Relaxed structures: Cr(110) on C-ended Ti3AlC(111) (antiperovskite structure)

The metal film is strained to fit the substrate, and the learned potential PET-MAD placed it. DFT then relaxed the substrate's upper half and the film's two nearest planes, with the rest of the film rigid.

The strained film alone (80 Cr atoms), relaxed in r2SCAN+rVV10:
80
Lattice="5.8837 0 0 0 20.3816 0 0 0 26.6633" pbc="T T F"
Cr 0.373 0.26 16.06
Cr 3.315 0.26 16.06
Cr 1.844 2.298 16.06
Cr 4.786 2.298 16.06
Cr 0.373 4.337 16.06
Cr 3.315 4.337 16.06
Cr 1.844 6.375 16.06
Cr 4.786 6.375 16.06
Cr 0.373 8.413 16.06
Cr 3.315 8.413 16.06
Cr 1.844 10.451 16.06
Cr 4.786 10.451 16.06
Cr 0.373 12.489 16.06
Cr 3.315 12.489 16.06
Cr 1.844 14.527 16.06
Cr 4.786 14.527 16.06
Cr 0.373 16.566 16.06
Cr 3.315 16.566 16.06
Cr 1.844 18.604 16.06
Cr 4.786 18.604 16.06
Cr 1.843 0.26 18.152
Cr 4.785 0.26 18.152
Cr 0.372 2.298 18.152
Cr 3.314 2.298 18.152
Cr 1.843 4.336 18.152
Cr 4.785 4.336 18.152
Cr 0.372 6.375 18.152
Cr 3.314 6.375 18.152
Cr 1.843 8.413 18.152
Cr 4.785 8.413 18.152
Cr 0.372 10.451 18.152
Cr 3.314 10.451 18.152
Cr 1.843 12.489 18.152
Cr 4.785 12.489 18.152
Cr 0.372 14.527 18.152
Cr 3.314 14.527 18.152
Cr 1.843 16.565 18.152
Cr 4.785 16.565 18.152
Cr 0.372 18.604 18.152
Cr 3.314 18.604 18.152
Cr 0.372 0.26 20.252
Cr 3.314 0.26 20.252
Cr 1.843 2.298 20.253
Cr 4.785 2.298 20.253
Cr 0.372 4.336 20.252
Cr 3.314 4.336 20.252
Cr 1.843 6.375 20.253
Cr 4.785 6.375 20.253
Cr 0.372 8.413 20.252
Cr 3.314 8.413 20.252
Cr 1.843 10.451 20.253
Cr 4.785 10.451 20.253
Cr 0.372 12.489 20.252
Cr 3.314 12.489 20.252
Cr 1.843 14.527 20.253
Cr 4.785 14.527 20.253
Cr 0.372 16.565 20.252
Cr 3.314 16.565 20.252
Cr 1.843 18.603 20.253
Cr 4.785 18.603 20.253
Cr 1.843 0.26 22.335
Cr 4.785 0.26 22.335
Cr 0.372 2.298 22.335
Cr 3.314 2.298 22.335
Cr 1.843 4.336 22.335
Cr 4.785 4.336 22.335
Cr 0.372 6.375 22.335
Cr 3.314 6.375 22.335
Cr 1.843 8.413 22.335
Cr 4.785 8.413 22.335
Cr 0.372 10.451 22.335
Cr 3.314 10.451 22.335
Cr 1.843 12.489 22.335
Cr 4.785 12.489 22.335
Cr 0.372 14.527 22.335
Cr 3.314 14.527 22.335
Cr 1.843 16.565 22.335
Cr 4.785 16.565 22.335
Cr 0.372 18.603 22.335
Cr 3.314 18.603 22.335

The substrate's slab alone (16 Al, 16 C and 48 Ti atoms), relaxed in r2SCAN+rVV10:
80
Lattice="5.8837 0 0 0 20.3816 0 0 0 26.6633" pbc="T T F"
Al 2.941 1.698 5.5
Al 5.883 6.793 5.5
Al 2.941 11.889 5.5
Al 5.883 16.984 5.5
Ti 5.882 1.68 5.652
Ti 1.485 4.254 5.651
Ti 4.396 4.254 5.651
Ti 2.941 6.775 5.652
Ti 1.454 9.35 5.651
Ti 4.427 9.35 5.651
Ti 5.882 11.871 5.652
Ti 1.485 14.445 5.651
Ti 4.396 14.445 5.651
Ti 2.94 16.966 5.652
Ti 1.454 19.54 5.651
Ti 4.427 19.54 5.651
C 5.883 3.397 6.771
C 2.941 8.492 6.771
C 5.883 13.588 6.771
C 2.941 18.683 6.771
Al 0 -0.001 7.977
Ti 1.469 2.549 7.992
Ti 4.416 2.549 7.993
Ti 0.001 5.093 7.992
Al 2.942 5.095 7.977
Ti 1.474 7.644 7.993
Ti 4.411 7.644 7.992
Al 0 10.19 7.977
Ti 2.942 10.188 7.992
Ti 1.469 12.74 7.992
Ti 4.416 12.74 7.993
Ti 0 15.284 7.992
Al 2.942 15.285 7.977
Ti 1.474 17.835 7.993
Ti 4.411 17.835 7.992
Ti 2.942 20.379 7.992
C 2.942 1.698 9.193
C 0 6.794 9.193
C 2.942 11.889 9.193
C 0 16.985 9.193
Ti 1.465 0.847 10.383
Ti 4.42 0.847 10.381
Al 0 3.397 10.407
Ti 2.942 3.405 10.38
Ti 1.478 5.942 10.382
Ti 4.406 5.942 10.381
Ti 0 8.501 10.38
Al 2.942 8.491 10.407
Ti 1.463 11.031 10.377
Ti 4.42 11.031 10.378
Al 0 13.587 10.407
Ti 2.942 13.592 10.386
Ti 1.477 16.131 10.382
Ti 4.407 16.132 10.382
Ti 0 18.691 10.381
Al 2.941 18.683 10.405
C 0 0 11.619
C 2.942 5.094 11.618
C 0 10.191 11.621
C 2.942 15.289 11.618
Al 2.941 1.699 12.719
Al 0 6.797 12.72
Al 2.943 11.884 12.72
Al 0.001 16.985 12.72
Ti 5.882 1.692 12.872
Ti 1.477 4.249 12.873
Ti 4.407 4.248 12.874
Ti 2.942 6.787 12.87
Ti 1.467 9.343 12.87
Ti 4.419 9.344 12.872
Ti 0.001 11.886 12.865
Ti 1.476 14.443 12.873
Ti 4.409 14.443 12.872
Ti 2.943 16.979 12.875
Ti 1.464 19.535 12.872
Ti 4.415 19.534 12.868
C 5.883 3.399 13.783
C 2.942 8.495 13.786
C 5.883 13.587 13.784
C 2.947 18.686 13.786
